Relaxed surfaces of VMg4O5 (C2/m)

Miller indices refer to the conventional cell with roughly a = 9.9 Å, b = 3.0 Å, c = 7.3 Å, beta = 119.5°. A slab's termination, or an adsorbate's site, needn't be the most stable one. Unless it was free, the lattice is the bulk crystal's, which may come from another functional.

A (31-2) slab with H added as an adsorbate (HMg16O20V4, net moment 1 μB), relaxed in r2SCAN+U with the first 10 atoms held:
41
Lattice="-0.0123 6.6813 0 -6.7031 0 0 0 0 20.9854" pbc="T T F"
O -5.365 4.04 5.997
Mg -2.019 0.639 6.123
O -3.996 1.309 6.07
V -6.044 2.006 6.086
O -1.393 2.667 6.082
Mg -3.368 3.327 6.106
Mg -0.703 4.654 6.113
O -2.708 5.322 6.072
Mg -4.712 6.006 6.095
O -0.047 6.624 6.081
O -2.03 0.632 8.206
Mg -4.036 1.308 8.18
O -6.071 1.926 8.214
Mg -1.368 2.629 8.189
O -3.353 3.3 8.199
V -5.389 3.972 8.174
O -0.726 4.647 8.192
Mg -2.719 5.316 8.182
O -4.71 6.018 8.154
Mg -0.034 6.638 8.184
Mg -2.035 0.612 10.3
O -4.038 1.328 10.278
Mg -6.072 1.953 10.314
O -1.364 2.637 10.302
Mg -3.371 3.301 10.305
O -5.427 3.927 10.347
Mg -0.701 4.621 10.257
O -2.675 5.279 10.302
V -4.731 5.96 10.309
O -0.067 6.619 10.308
Mg -0.002 0.01 12.435
O -2.016 0.568 12.374
V -4.063 1.252 12.412
O -6.105 1.964 12.387
Mg -1.419 2.53 12.42
O -3.352 3.311 12.377
Mg -5.318 3.893 12.444
Mg -2.801 5.315 12.427
O -0.709 4.612 12.503
O -4.776 5.897 12.456
H -0.715 4.608 13.516

A (31-2) slab with H added as an adsorbate (HMg16O20V4, net moment 1 μB), relaxed in r2SCAN+U with the first 10 atoms held:
41
Lattice="-0.0123 6.6813 0 -6.7031 0 0 0 0 20.9854" pbc="T T F"
O -5.365 4.04 5.997
Mg -2.019 0.639 6.123
O -3.996 1.309 6.07
V -6.044 2.006 6.086
O -1.393 2.667 6.082
Mg -3.368 3.327 6.106
Mg -0.703 4.654 6.113
O -2.708 5.322 6.072
Mg -4.712 6.006 6.095
O -0.047 6.624 6.081
O -2.032 0.632 8.203
Mg -4.036 1.304 8.177
O -6.067 1.928 8.211
Mg -1.363 2.633 8.19
O -3.354 3.298 8.187
V -5.392 3.975 8.176
O -0.728 4.646 8.2
Mg -2.714 5.318 8.183
O -4.707 6.019 8.155
Mg -0.034 6.635 8.188
Mg -2.035 0.627 10.299
O -4.028 1.339 10.291
Mg -6.061 1.943 10.311
O -1.385 2.63 10.297
Mg -3.379 3.298 10.256
O -5.392 3.912 10.345
Mg -0.706 4.622 10.307
O -2.697 5.271 10.301
V -4.727 5.961 10.315
O -0.061 6.635 10.283
O -2.002 0.6 12.372
O -6.092 1.933 12.377
Mg -1.309 2.575 12.413
Mg -5.492 3.957 12.444
O -0.726 4.616 12.392
Mg -2.674 5.359 12.415
Mg -0.043 6.61 12.396
V -4.081 1.188 12.457
O -3.358 3.332 12.468
O -4.754 5.879 12.462
H -3.412 3.207 13.482

A (31-2) slab with H added as an adsorbate (HMg16O20V4, net moment 1 μB), relaxed in r2SCAN+U with the first 10 atoms held:
41
Lattice="-0.0123 6.6813 0 -6.7031 0 0 0 0 20.9854" pbc="T T F"
O -5.365 4.04 5.997
Mg -2.019 0.639 6.123
O -3.996 1.309 6.07
V -6.044 2.006 6.086
O -1.393 2.667 6.082
Mg -3.368 3.327 6.106
Mg -0.703 4.654 6.113
O -2.708 5.322 6.072
Mg -4.712 6.006 6.095
O -0.047 6.624 6.081
O -2.032 0.634 8.205
Mg -4.032 1.307 8.177
O -6.069 1.926 8.201
Mg -1.371 2.635 8.192
O -3.355 3.296 8.199
V -5.39 3.976 8.176
O -0.725 4.648 8.202
Mg -2.716 5.316 8.186
O -4.712 6.021 8.152
Mg -0.038 6.632 8.186
Mg -2.035 0.619 10.302
O -4.057 1.331 10.296
Mg -6.07 1.946 10.267
O -1.36 2.614 10.299
Mg -3.388 3.303 10.304
O -5.42 3.902 10.349
Mg -0.703 4.615 10.309
O -2.688 5.289 10.281
V -4.73 5.96 10.308
O -0.056 6.652 10.311
O -2.004 0.589 12.387
Mg -1.468 2.652 12.405
O -3.385 3.329 12.375
O -0.716 4.599 12.397
Mg -2.716 5.288 12.395
Mg -0.08 6.53 12.434
V -4.007 1.241 12.459
O -6.141 1.951 12.494
Mg -5.37 4.011 12.451
O -4.745 5.922 12.453
H -6.046 1.941 13.514

A (31-2) slab with H added as an adsorbate (HMg16O20V4, net moment 1 μB), relaxed in r2SCAN+U with the first 10 atoms held:
41
Lattice="-0.0123 6.6813 0 -6.7031 0 0 0 0 20.9854" pbc="T T F"
O -5.365 4.04 5.997
Mg -2.019 0.639 6.123
O -3.996 1.309 6.07
V -6.044 2.006 6.086
O -1.393 2.667 6.082
Mg -3.368 3.327 6.106
Mg -0.703 4.654 6.113
O -2.708 5.322 6.072
Mg -4.712 6.006 6.095
O -0.047 6.624 6.081
O -2.032 0.632 8.196
Mg -4.039 1.309 8.177
O -6.069 1.925 8.213
Mg -1.365 2.637 8.192
O -3.352 3.298 8.199
V -5.39 3.973 8.175
O -0.728 4.648 8.203
Mg -2.717 5.312 8.186
O -4.709 6.02 8.152
Mg -0.032 6.634 8.185
Mg -2.037 0.623 10.256
O -4.022 1.311 10.294
Mg -6.074 1.944 10.317
O -1.378 2.61 10.303
Mg -3.381 3.292 10.306
O -5.411 3.91 10.325
Mg -0.701 4.626 10.312
O -2.684 5.303 10.307
V -4.728 5.955 10.309
O -0.076 6.643 10.306
O -6.116 1.945 12.397
Mg -1.348 2.697 12.421
O -3.38 3.292 12.372
Mg -5.4 3.927 12.413
O -0.703 4.631 12.4
Mg -2.747 5.205 12.435
Mg -6.665 6.574 12.422
O -1.987 0.572 12.472
V -4.116 1.274 12.455
O -4.735 5.884 12.454
H -2.083 0.645 13.488

A (31-2) slab with H added as an adsorbate (HMg16O20V4, net moment 1 μB), relaxed in r2SCAN+U with the first 10 atoms held:
41
Lattice="-0.0123 6.6813 0 -6.7031 0 0 0 0 20.9854" pbc="T T F"
O -5.365 4.04 5.997
Mg -2.019 0.639 6.123
O -3.996 1.309 6.07
V -6.044 2.006 6.086
O -1.393 2.667 6.082
Mg -3.368 3.327 6.106
Mg -0.703 4.654 6.113
O -2.708 5.322 6.072
Mg -4.712 6.006 6.095
O -0.047 6.624 6.081
O -4.71 6.018 8.15
O -2.03 0.631 8.194
Mg -4.042 1.309 8.177
O -6.072 1.924 8.212
Mg -1.363 2.637 8.192
O -3.35 3.3 8.2
V -5.39 3.972 8.176
O -0.728 4.648 8.205
Mg -2.717 5.31 8.184
Mg -0.033 6.634 8.185
Mg -2.051 0.628 10.246
O -4.03 1.31 10.28
Mg -6.058 1.937 10.323
O -1.377 2.605 10.306
Mg -3.385 3.277 10.311
O -5.41 3.909 10.329
Mg -0.695 4.628 10.31
O -2.677 5.309 10.31
V -4.726 5.954 10.306
O -0.083 6.642 10.314
O -6.124 1.948 12.397
Mg -1.34 2.701 12.395
O -3.352 3.296 12.375
Mg -5.382 3.913 12.416
O -0.697 4.637 12.41
Mg -2.741 5.206 12.407
O -4.721 5.869 12.445
Mg -6.638 6.578 12.413
O -1.954 0.565 12.563
V -4.09 1.274 12.565
H -2.177 0.662 13.547

A (31-2) slab with H added as an adsorbate (HMg16O20V4, net moment 1 μB), relaxed in r2SCAN+U with the first 10 atoms held:
41
Lattice="-0.0123 6.6813 0 -6.7031 0 0 0 0 20.9854" pbc="T T F"
O -5.365 4.04 5.997
Mg -2.019 0.639 6.123
O -3.996 1.309 6.07
V -6.044 2.006 6.086
O -1.393 2.667 6.082
Mg -3.368 3.327 6.106
Mg -0.703 4.654 6.113
O -2.708 5.322 6.072
Mg -4.712 6.006 6.095
O -0.047 6.624 6.081
O -4.711 6.017 8.147
O -2.03 0.631 8.203
Mg -4.037 1.308 8.174
O -6.072 1.926 8.208
Mg -1.366 2.634 8.193
O -3.351 3.3 8.197
V -5.39 3.974 8.176
O -0.726 4.648 8.202
Mg -2.715 5.313 8.185
Mg -0.039 6.636 8.185
Mg -2.058 0.63 10.293
O -4.041 1.319 10.263
Mg -6.05 1.938 10.304
O -1.362 2.623 10.302
Mg -3.388 3.279 10.3
O -5.414 3.92 10.341
Mg -0.702 4.621 10.305
O -2.69 5.278 10.303
V -4.727 5.964 10.291
O -0.072 6.636 10.306
O -2.077 0.624 12.383
O -6.041 1.917 12.395
Mg -1.376 2.621 12.385
O -3.402 3.262 12.387
Mg -5.402 3.946 12.41
O -0.708 4.619 12.428
Mg -2.714 5.278 12.393
O -4.717 5.965 12.442
Mg -0.049 6.612 12.395
V -4.055 1.27 12.585
H -4.043 1.283 14.275

A (31-2) slab with H added as an adsorbate (HMg16O20V4, net moment 1 μB), relaxed in r2SCAN+U with the first 10 atoms held:
41
Lattice="-0.0123 6.6813 0 -6.7031 0 0 0 0 20.9854" pbc="T T F"
O -5.365 4.04 5.997
Mg -2.019 0.639 6.123
O -3.996 1.309 6.07
V -6.044 2.006 6.086
O -1.393 2.667 6.082
Mg -3.368 3.327 6.106
Mg -0.703 4.654 6.113
O -2.708 5.322 6.072
Mg -4.712 6.006 6.095
O -0.047 6.624 6.081
O -2.031 0.632 8.203
Mg -4.036 1.308 8.175
O -6.069 1.927 8.208
Mg -1.365 2.634 8.193
O -3.353 3.298 8.195
V -5.39 3.976 8.175
O -0.726 4.648 8.199
Mg -2.714 5.313 8.185
O -4.71 6.018 8.152
Mg -0.039 6.636 8.187
Mg -2.05 0.628 10.297
O -4.041 1.321 10.278
Mg -6.058 1.943 10.307
O -1.365 2.625 10.292
Mg -3.383 3.287 10.296
O -5.408 3.925 10.336
Mg -0.698 4.622 10.304
O -2.688 5.28 10.295
V -4.724 5.967 10.298
O -0.066 6.635 10.299
O -2.053 0.61 12.387
O -6.07 1.935 12.383
Mg -1.377 2.615 12.379
O -3.397 3.268 12.379
Mg -5.403 3.932 12.411
O -0.702 4.621 12.423
Mg -2.7 5.279 12.381
Mg -0.043 6.625 12.394
O -4.71 5.971 12.454
V -4.047 1.258 12.587
H -4.104 1.377 14.278

A (31-2) slab with H added as an adsorbate (HMg16O20V4, net moment 1 μB), relaxed in r2SCAN+U with the first 10 atoms held:
41
Lattice="-0.0123 6.6813 0 -6.7031 0 0 0 0 20.9854" pbc="T T F"
O -5.365 4.04 5.997
Mg -2.019 0.639 6.123
O -3.996 1.309 6.07
V -6.044 2.006 6.086
O -1.393 2.667 6.082
Mg -3.368 3.327 6.106
Mg -0.703 4.654 6.113
O -2.708 5.322 6.072
Mg -4.712 6.006 6.095
O -0.047 6.624 6.081
O -2.031 0.631 8.205
Mg -4.037 1.301 8.176
O -6.072 1.93 8.211
Mg -1.362 2.633 8.191
O -3.353 3.301 8.186
V -5.392 3.976 8.175
O -0.728 4.645 8.203
Mg -2.714 5.318 8.184
O -4.707 6.016 8.15
Mg -0.036 6.635 8.189
Mg -3.384 3.286 10.247
Mg -2.044 0.634 10.304
O -4.03 1.33 10.276
Mg -6.045 1.937 10.316
O -1.391 2.639 10.302
Mg -0.708 4.627 10.309
O -2.699 5.263 10.313
V -4.727 5.961 10.312
O -0.063 6.635 10.286
O -5.387 3.91 10.35
O -1.982 0.616 12.373
O -6.094 1.96 12.38
Mg -1.303 2.582 12.393
Mg -5.494 3.968 12.426
O -0.729 4.624 12.409
Mg -2.681 5.387 12.406
Mg -0.024 6.629 12.398
O -4.752 5.877 12.454
V -4.069 1.229 12.561
O -3.341 3.366 12.57
H -3.432 3.132 13.552
